Relaxed point defects in YNbTiO6 (P21/c)

Each is one defect in a periodic cell, named by the atoms that it adds and removes. Nearby atoms may have rearranged, and its site needn't be the most stable one. Unless it was free, the lattice is the bulk crystal's, which may come from another functional.

One interstitial Cl atom (ClNb16O96Ti16Y16, charge +4, atomic moments summing to 0.9 μB), loosely relaxed in r2SCAN:
145
Lattice="0.0257 0 11.1443 -10.3462 0 5.4938 0 -14.6411 0" pbc="T T T"
O -0.18 -5.995 0.309
Ti -0.932 -9.646 0.979
Nb -1.65 -4.859 1.021
Y -1.252 -0.048 1.277
O -1.886 -11.06 1.991
O -0.712 -3.504 2.028
O -0.418 -8.593 2.294
O -2.15 -6.082 2.309
O -2.782 -1.334 2.384
O -2.42 -13.268 3.118
O -5.363 -1.349 3.051
O -0.184 -1.322 3.09
O -4.732 -6.062 3.234
O -2.994 -8.599 3.253
Ti -1.059 -11.992 3.362
O -3.319 -3.566 3.46
O -4.43 -11.194 3.571
Nb -6.806 -2.52 3.762
Nb -1.646 -2.524 3.751
Ti -6.103 -12.257 3.881
Y -6.434 -7.317 4.051
Y -1.253 -7.296 4.089
Y -3.908 -0.055 4.218
Nb -3.53 -9.794 4.539
Ti -4.191 -4.932 4.489
O -7.033 -10.935 4.839
O -1.785 -10.928 4.774
O -5.875 -3.839 4.775
O -0.714 -3.814 4.806
O -0.435 -13.328 5.049
O -2.176 -1.276 5.036
O -5.579 -13.421 5.089
O -7.292 -1.301 5.075
O -5.003 -8.695 5.215
O -7.949 -6.005 5.152
O -2.761 -5.986 5.198
O -5.352 -6.005 5.834
O -7.582 -8.708 5.883
O -2.399 -8.667 5.925
O -0.167 -5.972 5.888
O -8.161 -13.449 6.034
O -9.914 -1.309 5.984
O -4.707 -1.308 6.039
O -3.032 -13.478 6.099
Cl -0.794 -12.387 6.219
O -8.492 -3.784 6.226
O -9.638 -10.861 6.257
O -4.413 -10.836 6.343
O -3.323 -3.784 6.277
Nb -6.827 -4.871 6.536
Ti -6.121 -9.72 6.608
Nb -1.643 -4.842 6.596
Ti -0.944 -9.571 6.668
Y -1.427 -0.387 6.907
Y -6.421 -0.085 6.862
Y -9.066 -7.312 6.978
Y -3.902 -7.295 7.025
Nb -8.622 -12.162 7.262
Ti -4.254 -2.485 7.295
Ti -9.361 -2.44 7.254
Nb -3.61 -12.217 7.394
O -0.102 -13.121 7.476
O -6.992 -11.09 7.628
O -1.819 -11.049 7.631
O -5.92 -3.518 7.571
O -0.739 -3.438 7.58
O -5.585 -8.584 7.845
O -7.33 -6.085 7.826
O -10.204 -13.253 7.938
O -0.392 -8.508 7.924
O -2.144 -6.071 7.873
O -5.044 -13.322 8.045
O -7.965 -1.336 7.965
O -2.868 -1.391 8.081
O -5.384 -1.359 8.644
O -7.604 -13.281 8.734
O -2.423 -13.257 8.747
O -0.21 -1.295 8.677
O -8.16 -8.551 8.779
O -2.966 -8.572 8.795
O -9.903 -6.052 8.765
O -4.721 -6.049 8.804
O -8.501 -3.553 9.01
O -4.444 -11.152 9.12
O -9.62 -11.118 9.061
O -3.291 -3.598 9.064
Ti -6.164 -12.24 9.437
Ti -1 -12.168 9.427
Nb -6.825 -2.515 9.355
Nb -1.65 -2.516 9.429
Y -6.426 -7.272 9.618
Y -1.241 -7.258 9.674
Y -9.021 -0.078 9.745
Y -3.915 -0.041 9.836
Ti -9.375 -4.92 10.026
Nb -8.666 -9.763 10.057
Nb -3.493 -9.77 10.079
Ti -4.186 -4.927 10.077
O -7.041 -10.888 10.448
O -1.818 -10.869 10.43
O -5.871 -3.83 10.353
O -0.675 -3.83 10.399
O -0.366 -13.429 10.493
O -7.34 -1.254 10.626
O -5.583 -13.365 10.678
O -7.937 -5.969 10.733
O -2.157 -1.263 10.681
O -10.164 -8.651 10.773
O -4.96 -8.634 10.773
O -2.756 -5.986 10.783
O -5.336 -5.989 11.424
O -7.538 -8.627 11.452
O -2.371 -8.642 11.472
O -2.965 -13.408 11.594
O -8.179 -13.34 11.61
O -9.905 -1.262 11.556
O -4.742 -1.293 11.582
O -8.472 -3.751 11.806
O -3.282 -3.769 11.834
O -4.39 -10.793 11.873
O -9.507 -10.691 11.95
Ti -6.049 -9.618 12.096
Nb -6.802 -4.851 12.128
Y -6.443 -0.084 12.405
Y -9.036 -7.273 12.558
Y -3.862 -7.289 12.601
Nb -3.611 -12.233 12.847
Ti -9.346 -2.419 12.814
Ti -4.173 -2.422 12.839
Nb -8.366 -12.017 12.891
O -5.869 -3.504 13.13
O -6.78 -11.069 13.192
O -5.553 -8.557 13.404
O -7.306 -6.078 13.416
O -7.955 -1.324 13.549
O -5.037 -13.329 13.58
O -7.649 -13.256 14.293
O -8.144 -8.641 14.342
O -9.886 -6.021 14.33
O -9.546 -11.263 14.568
O -8.477 -3.543 14.582
Y -9.007 -0.132 15.422
Nb -8.655 -9.836 15.64
Ti -9.338 -4.913 15.602
O -10.138 -8.677 16.303
